Relaxed surfaces of Re5N2Ru (P2/m)

Miller indices refer to the conventional cell with roughly a = 4.8 Å, b = 2.8 Å, c = 14.3 Å, beta = 90.0°. A slab's termination, or an adsorbate's site, needn't be the most stable one. Unless it was free, the lattice is the bulk crystal's, which may come from another functional.

A (001) slab with N2Re2Ru2 beyond the crystal's formula (N14Re32Ru8), relaxed in r2SCAN:
54
Lattice="4.8677 0 0 0 5.6095 0 0 0 37.9183" pbc="T T F"
N 0.761 1.445 7.538
N 0.761 4.165 7.538
N 3.301 0 7.591
Re 1.645 0 8.549
Re 1.642 2.805 8.641
Re 4.046 1.465 8.659
Re 4.046 4.144 8.659
Ru 3.271 0 10.755
Re 0.797 1.405 10.751
Ru 3.255 2.805 10.812
Re 0.797 4.204 10.751
Ru 1.607 0 12.971
Re 4.082 1.394 12.976
Ru 1.599 2.805 12.991
Re 4.082 4.215 12.976
Re 3.248 0 15.073
Re 0.81 1.399 15.064
Re 3.248 2.805 15.079
Re 0.81 4.21 15.064
N 1.621 0 16.481
N 4.059 1.401 16.456
N 1.618 2.805 16.478
N 4.059 4.209 16.456
Re 3.248 0 17.923
Re 0.81 1.402 17.911
Re 3.249 2.805 17.926
Re 0.81 4.208 17.911
Re 1.62 0 19.995
Re 4.058 1.402 20.007
Re 1.619 2.805 19.992
Re 4.058 4.208 20.007
N 3.247 0 21.437
N 3.25 2.805 21.44
N 0.809 1.401 21.462
N 0.809 4.209 21.462
Re 1.62 0 22.846
Re 1.62 2.805 22.84
Re 4.057 1.399 22.854
Re 4.057 4.21 22.854
Ru 3.26 0 24.947
Re 0.785 1.394 24.943
Ru 3.269 2.805 24.928
Re 0.785 4.215 24.943
Ru 1.613 2.805 27.106
Ru 1.597 0 27.163
Re 4.071 1.405 27.167
Re 4.071 4.204 27.167
Re 0.822 1.465 29.26
Re 3.226 2.805 29.278
Re 0.822 4.144 29.26
Re 3.223 0 29.369
N 1.566 0 30.328
N 4.107 1.445 30.38
N 4.107 4.165 30.38

A (001) slab with ReRu beyond the crystal's formula (N6Re16Ru4), relaxed in r2SCAN:
26
Lattice="2.8048 0 0 0 4.8677 0 0 0 37.885" pbc="T T F"
N 1.402 0.688 7.561
Re 0 1.634 8.588
Re 1.402 3.998 8.687
Re 1.402 0.765 10.716
Ru 0 3.269 10.765
Ru 0 1.603 12.954
Re 1.402 4.07 12.968
Re 1.402 0.804 15.04
Re 0 3.244 15.065
N 1.402 4.056 16.435
N 0 1.615 16.454
Re 1.402 0.809 17.894
Re 0 3.246 17.911
Re 0 1.621 19.974
Re 1.402 4.059 19.991
N 1.402 0.812 21.45
N 0 3.253 21.431
Re 0 1.624 22.82
Re 1.402 4.064 22.845
Re 1.402 0.798 24.917
Ru 0 3.265 24.931
Ru 0 1.599 27.12
Re 1.402 4.103 27.169
Re 1.402 0.87 29.198
Re 0 3.233 29.297
N 1.402 4.18 30.324

A (001) slab with N2ReRu beyond the crystal's formula (N8Re16Ru4), relaxed in r2SCAN:
28
Lattice="2.8048 0 0 0 4.8677 0 0 0 37.9183" pbc="T T F"
N 1.402 0.797 7.484
N 0 3.255 7.527
Re 0 1.603 8.59
Re 1.402 4.055 8.613
Re 1.402 0.797 10.779
Ru 0 3.245 10.771
Ru 0 1.605 12.989
Re 1.402 4.065 12.963
Re 1.402 0.803 15.067
Re 0 3.243 15.076
N 0 1.615 16.479
N 1.402 4.053 16.462
Re 1.402 0.809 17.911
Re 0 3.246 17.925
Re 0 1.622 19.993
Re 1.402 4.059 20.008
N 0 3.253 21.439
N 1.402 0.814 21.457
Re 0 1.625 22.842
Re 1.402 4.065 22.851
Ru 0 3.263 24.929
Re 1.402 0.802 24.955
Ru 0 1.623 27.147
Re 1.402 4.071 27.139
Re 1.402 0.813 29.305
Re 0 3.265 29.329
N 0 1.613 30.391
N 1.402 4.071 30.434

A (001) slab with N6Re8 beyond the crystal's formula (N14Re28Ru4), relaxed in r2SCAN:
46
Lattice="4.8677 0 0 0 5.6095 0 0 0 33.7165" pbc="T T F"
N 4.028 1.402 7.562
N 1.651 2.851 7.555
N 1.651 5.564 7.555
Re 0.794 1.402 8.625
Re 3.259 2.841 8.667
Re 0.776 4.207 8.667
Re 3.259 5.574 8.667
Re 4.05 1.402 10.797
Re 1.615 2.81 10.768
Re 4.052 4.207 10.824
Re 1.615 5.605 10.768
N 0.804 1.402 12.222
N 3.246 0.002 12.277
N 3.246 2.803 12.277
N 0.811 4.207 12.27
Re 1.616 0.002 13.631
Re 1.616 2.803 13.631
Re 4.061 1.402 13.652
Re 4.061 4.207 13.661
Ru 3.254 0 15.743
Ru 3.254 2.805 15.743
Re 0.803 1.402 15.751
Re 0.809 4.207 15.755
Ru 1.61 0 17.974
Re 4.055 1.402 17.961
Ru 1.61 2.805 17.974
Re 4.061 4.207 17.965
Re 0.803 1.402 20.056
Re 3.248 2.806 20.086
Re 0.803 4.207 20.065
Re 3.248 5.608 20.086
N 4.053 1.402 21.446
N 1.618 2.807 21.439
N 1.618 5.608 21.439
N 4.06 4.207 21.495
Re 3.249 0.005 22.949
Re 0.812 1.402 22.893
Re 3.249 2.8 22.949
Re 0.813 4.207 22.919
Re 1.605 0.036 25.049
Re 4.087 1.402 25.049
Re 1.605 2.769 25.049
Re 4.07 4.207 25.091
N 3.213 0.046 26.161
N 3.213 2.759 26.161
N 0.836 4.207 26.155

A (001) slab with N4Re4 beyond the crystal's formula (N8Re14Ru2), relaxed in r2SCAN:
24
Lattice="2.8048 0 0 0 4.8677 0 0 0 33.7165" pbc="T T F"
N 0 1.628 7.487
N 1.402 4.051 7.487
Re 1.402 0.801 8.615
Re 0 3.241 8.619
Re 0 1.616 10.77
Re 1.402 4.058 10.796
N 1.402 0.805 12.275
N 0 3.247 12.255
Re 0 1.618 13.635
Re 1.402 4.059 13.653
Ru 0 3.254 15.75
Re 1.402 0.8 15.761
Ru 0 1.61 17.967
Re 1.402 4.063 17.955
Re 1.402 0.805 20.064
Re 0 3.246 20.082
N 1.402 4.059 21.442
N 0 1.616 21.461
Re 1.402 0.806 22.921
Re 0 3.248 22.946
Re 0 1.622 25.097
Re 1.402 4.063 25.101
N 1.402 0.813 26.23
N 0 3.235 26.23

A (001) slab with N2Re4 beyond the crystal's formula (N6Re14Ru2), relaxed in r2SCAN:
22
Lattice="2.8048 0 0 0 4.8677 0 0 0 33.6832" pbc="T T F"
N 0 1.715 7.589
Re 1.402 0.797 8.648
Re 0 3.284 8.729
Re 0 1.62 10.753
Re 1.402 4.058 10.8
N 1.402 0.806 12.212
N 0 3.241 12.285
Re 0 1.613 13.615
Re 1.402 4.057 13.638
Re 1.402 0.809 15.727
Ru 0 3.245 15.72
Ru 0 1.619 17.963
Re 1.402 4.055 17.956
Re 1.402 0.807 20.045
Re 0 3.251 20.068
N 0 1.623 21.398
N 1.402 4.058 21.471
Re 1.402 0.805 22.884
Re 0 3.244 22.93
Re 0 1.58 24.954
Re 1.402 4.066 25.035
N 0 3.149 26.094
